Relaxed surfaces of Zr5Al2O13 (P2/m)

Miller indices refer to the conventional cell with roughly a = 5.6 Å, b = 9.8 Å, c = 6.7 Å, beta = 90.5°. A slab's termination, or an adsorbate's site, needn't be the most stable one. Unless it was free, the lattice is the bulk crystal's, which may come from another functional.

A (011) slab (4 Al, 26 O and 10 Zr atoms), relaxed in r2SCAN with the first 16 atoms held:
40
Lattice="5.4992 0 0 0.0843 11.6926 0 0 0 26.0462" pbc="T T F"
O 4.589 4.424 11.034
Zr 5.499 2.507 11.23
O 0.884 0.579 11.298
Al 0.084 10.687 11.617
O 1.837 3.092 11.997
Zr 2.75 1.23 12.144
O 3.831 11.068 12.15
O 4.615 1.82 13.033
O 0.969 9.873 13.014
O 1.752 0.624 13.896
Zr 2.834 10.463 13.902
O 3.747 8.601 14.049
Al 5.499 1.006 14.429
O 4.699 11.114 14.748
Zr 0.084 9.186 14.816
O 0.994 7.269 15.012
O 3.759 8.488 8.198
O 3.655 5.141 8.606
O 0.82 7.268 8.571
Zr 2.799 6.991 8.929
Al 5.149 8.472 9.266
O 0.893 3.47 9.474
Zr 5.498 5.524 9.676
Zr 2.726 3.928 10.2
O 0.191 9.753 10.208
O 4.39 7.14 10.279
O 3.661 1.993 10.432
O 1.862 5.754 10.488
O 3.722 5.939 15.558
O 1.922 9.7 15.614
O 5.393 1.94 15.839
O 1.193 4.552 15.767
Zr 2.857 7.764 15.846
Zr 0.085 6.168 16.37
O 4.691 8.223 16.572
Al 0.435 3.22 16.78
Zr 2.784 4.701 17.117
O 1.928 6.551 17.44
O 4.764 4.425 17.475
O 1.824 3.205 17.849

A (011) slab (4 Al, 26 O and 10 Zr atoms), relaxed in r2SCAN with the first 16 atoms held:
40
Lattice="5.4992 0 0 0.0843 11.6926 0 0 0 25.9188" pbc="T T F"
O 1.837 3.092 10.981
Zr 2.75 1.23 11.127
O 3.831 11.068 11.134
O 4.615 1.82 12.016
O 0.969 9.873 11.997
O 1.752 0.624 12.88
Zr 2.834 10.463 12.886
O 3.747 8.601 13.033
Al 5.499 1.006 13.413
O 4.699 11.114 13.732
Zr 0.084 9.186 13.8
O 0.994 7.269 13.996
O 1.921 9.723 14.601
O 0.042 1.979 14.773
Zr 2.834 7.825 14.773
O 3.747 5.927 14.945
O 3.308 4.584 7.679
O 5.145 6.994 7.837
Zr 5.105 5.062 8.153
O 0.849 3.458 8.523
Al 0.626 7.674 9.057
O 3.677 1.927 9.466
Zr 2.478 4.396 9.498
O 1.472 6.179 9.511
O 0.339 9.263 9.516
O 4.457 4.558 10.03
O 0.837 0.516 10.23
Zr 5.44 2.443 10.153
Al 0.104 10.607 10.59
O 4.664 8.44 15.537
Zr 0.071 6.491 15.784
O 0.974 4.598 15.979
Al 0.131 3.03 16.067
O 3.895 3.288 16.642
O 1.93 7.12 16.555
Zr 2.92 5.362 16.861
O 1.013 2.159 17.393
O 4.555 6.161 17.485
Zr 2.747 2.526 18.026
O 2.448 4.242 18.63

A (012) slab (8 Al, 52 O and 20 Zr atoms), relaxed in r2SCAN with the first 31 atoms held:
80
Lattice="5.4992 0 0 0.0843 20.2005 0 0 0 27.6698" pbc="T T F"
O 1.752 0.361 11.713
Zr 0.084 17.299 11.74
O 3.747 13.851 11.949
O 4.699 19.171 12.203
Al 5.499 0.582 12.33
Al 0.084 10.663 12.277
Zr 2.834 15.723 12.304
O 0.969 12.275 12.404
O 1.921 17.595 12.658
O 3.831 10.884 12.895
Zr 0.084 14.147 12.867
O 4.674 16.045 13.204
O 0.969 9.498 13.397
Zr 2.834 12.669 13.396
O 1.921 14.5 13.765
O 0.042 1.145 13.905
O 3.747 7.991 14.045
Zr 2.834 9.822 14.414
O 4.699 12.993 14.412
O 0.994 6.446 14.606
Zr 0.084 8.344 14.942
O 1.836 11.607 14.915
O 3.747 4.896 15.152
O 4.699 10.216 15.405
Al 0.084 1.708 15.479
Zr 2.834 6.768 15.506
Al 0.084 11.828 15.533
O 0.969 3.32 15.607
O 1.921 8.64 15.86
O 3.831 1.929 16.097
Zr 0.084 5.192 16.07
O 5.52 19.035 7.44
O 3.584 6.141 8.368
O 0.746 4.491 8.631
O 3.614 9.419 8.579
O 0.669 8.06 8.705
O 3.568 2.769 8.857
Zr 2.65 7.825 9.041
Al 5.556 19.601 9.01
O 0.812 1.067 9.224
Zr 2.625 4.591 9.454
Al 5.034 9.164 9.548
Zr 5.36 6.215 9.644
O 3.793 19.847 9.689
Zr 5.414 2.907 9.786
Zr 2.674 1.415 10.141
O 0.954 18.453 10.211
O 1.76 6.259 10.352
O 4.241 7.743 10.436
O 4.426 4.669 10.564
O 1.737 3.171 10.736
O 0.237 10.192 10.674
O 3.744 16.925 10.858
Zr 2.823 18.778 11.161
O 4.552 1.713 11.262
O 0.991 15.37 11.428
O 4.674 7.061 16.423
Zr 2.839 3.714 16.556
O 0.851 0.965 16.917
O 1.922 5.534 16.969
O 5.427 12.28 17.162
O 3.965 19.384 17.188
O 1.211 17.943 17.327
O 1.419 14.769 17.357
O 3.899 16.3 17.461
O 4.768 3.95 17.616
Zr 2.951 0.929 17.786
Al 0.235 2.524 18.075
Zr 0.308 16.274 18.12
Al 0.626 13.332 18.248
O 1.973 2.785 18.29
Zr 0.235 19.551 18.274
Zr 3.035 17.924 18.378
Zr 3.012 14.682 18.736
O 4.721 1.278 18.85
O 4.996 14.469 19.078
O 2.12 19.769 19.088
O 2.035 13.119 19.253
O 4.895 17.985 19.297
O 2.065 16.357 19.427
